Relaxed crystal structures

Ge8Se7S (P-1), relaxed in r2SCAN+D4:
{"group": "P-1", "cell": {"a": 8.812, "b": 8.812, "c": 11.596, "alpha": 73.98, "beta": 73.83, "gamma": 62.63}, "sites": [["Ge", "2i", 0.0868, 0.2164, 0.1242], ["Ge", "2i", 0.0899, 0.4711, 0.6269], ["Ge", "2i", 0.1543, 0.0241, 0.8752], ["Ge", "2i", 0.1587, 0.7789, 0.3747], ["Ge", "2i", 0.3337, 0.7258, 0.6307], ["Ge", "2i", 0.3486, 0.4642, 0.123], ["Ge", "2i", 0.4012, 0.2844, 0.8771], ["Ge", "2i", 0.4088, 0.0282, 0.3741], ["Se", "2i", 0.0309, 0.5203, 0.1464], ["Se", "2i", 0.1032, 0.0958, 0.3507], ["Se", "2i", 0.1462, 0.1543, 0.6486], ["Se", "2i", 0.2815, 0.7693, 0.1473], ["Se", "2i", 0.3587, 0.3431, 0.3492], ["Se", "2i", 0.3928, 0.4081, 0.6509], ["Se", "2i", 0.4694, 0.9785, 0.8524], ["S", "2i", 0.2156, 0.7367, 0.8457]]}

GeSe2 (P21/c), relaxed in r2SCAN+D4:
{"group": "P2_1/c", "cell": {"a": 7.062, "b": 16.976, "c": 11.965, "beta": 90.82}, "sites": [["Ge", "4e", 0.3398, 0.1539, 0.2209], ["Ge", "4e", 0.167, 0.1498, 0.7764], ["Ge", "4e", 0.8385, 0.0006, 0.7015], ["Ge", "4e", 0.6699, 0.3099, 0.273], ["Se", "4e", 0.6699, 0.1783, 0.2082], ["Se", "4e", 0.2771, 0.0361, 0.1201], ["Se", "4e", 0.2296, 0.116, 0.3995], ["Se", "4e", 0.157, 0.255, 0.1336], ["Se", "4e", 0.4219, 0.3298, 0.4013], ["Se", "4e", 0.9146, 0.3381, 0.4031], ["Se", "4e", 0.6687, 0.3936, 0.1159], ["Se", "4e", 0.1696, 0.4768, 0.193]]}

LiAlGe2Se4 (P21/c), relaxed in r2SCAN+D4:
{"group": "P2_1/n", "cell": {"a": 8.052, "b": 15.21, "c": 6.174, "beta": 90.31}, "sites": [["Al", "4e", 0.3727, 0.1728, 0.728], ["Li", "4e", 0.8765, 0.1724, 0.7245], ["Ge", "4e", 0.12, 0.0702, 0.2094], ["Ge", "4e", 0.6151, 0.0607, 0.2288], ["Se", "4e", 0.1344, 0.0932, 0.6122], ["Se", "4e", 0.6142, 0.0934, 0.626], ["Se", "4e", 0.3708, 0.1684, 0.1202], ["Se", "4e", 0.8697, 0.1748, 0.1317]]}

LiGeSe2 (P21/c), relaxed in r2SCAN+D4:
{"group": "P2_1/c", "cell": {"a": 7.616, "b": 6.201, "c": 8.464, "beta": 98.26}, "sites": [["Li", "4e", 0.6104, -0.0179, 0.1819], ["Ge", "4e", 0.0799, 0.0757, 0.1234], ["Se", "4e", 0.347, 0.2269, 0.0833], ["Se", "4e", 0.8454, 0.3083, 0.1726]]}

LiGeSeS (P21/c), relaxed in r2SCAN+D4:
{"group": "P2_1/c", "cell": {"a": 7.367, "b": 6.175, "c": 8.234, "beta": 98.73}, "sites": [["Li", "4e", 0.6028, -0.0337, 0.1807], ["Ge", "4e", 0.0844, 0.0792, 0.1245], ["S", "4e", 0.3485, 0.2144, 0.0897], ["Se", "4e", 0.8412, 0.3164, 0.1628]]}

LiGeSeS (P-1), relaxed in r2SCAN+D4:
{"group": "P-1", "cell": {"a": 6.667, "b": 8.35, "c": 11.465, "alpha": 70.11, "beta": 75.58, "gamma": 63.51}, "sites": [["Li", "1a", 0, 0, 0], ["Li", "1f", 0.5, 0, 0.5], ["Li", "2i", -0.0052, 0.3583, 0.7413], ["Li", "2i", 0.473, 0.2917, 0.1826], ["Ge", "2i", 0.0533, 0.0021, 0.3073], ["Ge", "2i", 0.0638, 0.7316, 0.6148], ["Ge", "2i", 0.0665, 0.6203, 0.9442], ["S", "2i", 0.215, 0.3317, 0.3881], ["Se", "2i", 0.2643, 0.1026, 0.1143], ["S", "2i", 0.223, 0.0393, 0.7273], ["S", "2i", 0.2477, 0.6674, 0.0534], ["Se", "2i", 0.3052, 0.5035, 0.7703], ["Se", "2i", 0.3292, 0.7485, 0.4317]]}

LiGeSeS (P1), relaxed in r2SCAN+D4:
{"group": "P1", "cell": {"a": 6.664, "b": 8.326, "c": 11.568, "alpha": 69.8, "beta": 75.56, "gamma": 63.1}, "sites": [["Li", "1a", 0.051, 0.009, 0.964], ["Li", "1a", 0.5107, 0.9967, 0.4898], ["Li", "1a", 0.9933, 0.364, 0.7412], ["Li", "1a", 0.0002, 0.6485, 0.2524], ["Li", "1a", 0.4737, 0.2893, 0.1832], ["Li", "1a", 0.5319, 0.7046, 0.8158], ["Ge", "1a", 0.0509, 0.0032, 0.3091], ["Ge", "1a", 0.9409, 1.0025, 0.6916], ["Ge", "1a", 0.0648, 0.7335, 0.6152], ["Ge", "1a", 0.9338, 0.2728, 0.3836], ["Ge", "1a", 0.0635, 0.6223, 0.9434], ["Ge", "1a", 0.932, 0.3803, 0.0562], ["S", "1a", 0.212, 0.3365, 0.3861], ["S", "1a", 0.7854, 0.6708, 0.6123], ["S", "1a", 0.2164, 0.0422, 0.7303], ["S", "1a", 0.7714, 0.9613, 0.2805], ["S", "1a", 0.245, 0.6703, 0.0507], ["S", "1a", 0.7555, 0.331, 0.9468], ["Se", "1a", 0.2638, 0.1008, 0.117], ["Se", "1a", 0.7303, 0.9005, 0.8821], ["Se", "1a", 0.3046, 0.503, 0.7716], ["Se", "1a", 0.6912, 0.5011, 0.2272], ["Se", "1a", 0.3305, 0.7493, 0.4339], ["Se", "1a", 0.6672, 0.2581, 0.5652]]}

LiGeSeS (P-1), relaxed in r2SCAN+D4:
{"group": "P-1", "cell": {"a": 8.325, "b": 11.837, "c": 12.099, "alpha": 65.79, "beta": 79.01, "gamma": 85.18}, "sites": [["Li", "2i", 0.0198, 0.2595, 0.1151], ["Li", "2i", 0.1332, 0.8132, 0.0798], ["Li", "2i", 0.234, 0.0361, 0.2574], ["Li", "2i", 0.2588, 0.5088, 0.254], ["Li", "2i", 0.3733, 0.1818, 0.4251], ["Li", "2i", 0.4763, 0.7488, 0.3741], ["Ge", "2i", 0.0678, 0.6895, 0.432], ["Ge", "2i", 0.1221, 0.0561, 0.7559], ["Ge", "2i", 0.1806, 0.3832, 0.5906], ["Ge", "2i", 0.3231, 0.6148, 0.909], ["Ge", "2i", 0.3735, 0.9433, 0.7465], ["Ge", "2i", 0.4325, 0.3075, 0.0678], ["Se", "2i", 0.0391, 0.1174, 0.5591], ["Se", "2i", 0.121, 0.5642, 0.6334], ["Se", "2i", 0.2078, 0.227, 0.7906], ["Se", "2i", 0.2888, 0.7721, 0.7113], ["Se", "2i", 0.3793, 0.4337, 0.8663], ["Se", "2i", 0.4535, 0.8816, 0.944], ["S", "2i", 0.0694, 0.0533, 0.1005], ["S", "2i", 0.1211, 0.6085, 0.0526], ["S", "2i", 0.2344, 0.2677, 0.2244], ["S", "2i", 0.2633, 0.7178, 0.2772], ["S", "2i", 0.3871, 0.3834, 0.4522], ["S", "2i", 0.433, 0.9491, 0.3975]]}

LiGeSeS (P21), relaxed in r2SCAN+D4:
{"group": "P2_1", "cell": {"a": 7.373, "b": 6.329, "c": 8.23, "beta": 106.16}, "sites": [["Li", "2a", 0.4173, 0.466, 0.1173], ["Li", "2a", 0.6432, 0.4275, 0.5888], ["Ge", "2a", 0.0884, 0.0892, 0.8826], ["Ge", "2a", 0.9186, 0.9291, 0.6147], ["S", "2a", 0.3491, 0.2343, 0.8802], ["S", "2a", 0.6459, 0.8043, 0.6223], ["Se", "2a", 0.833, 0.3061, 0.9096], ["Se", "2a", 0.1681, 0.7014, 0.594]]}

LiGeSeS (C2/m), relaxed in r2SCAN+D4:
{"group": "C2/m", "cell": {"a": 15.11, "b": 3.786, "c": 7.176, "beta": 107.81}, "sites": [["Li", "4i", 0.6675, 0, 0.5375], ["Ge", "4i", 0.0844, 0, 0.0362], ["S", "4i", 0.1597, 0, 0.3438], ["Se", "4i", 0.6253, 0, 0.8702]]}
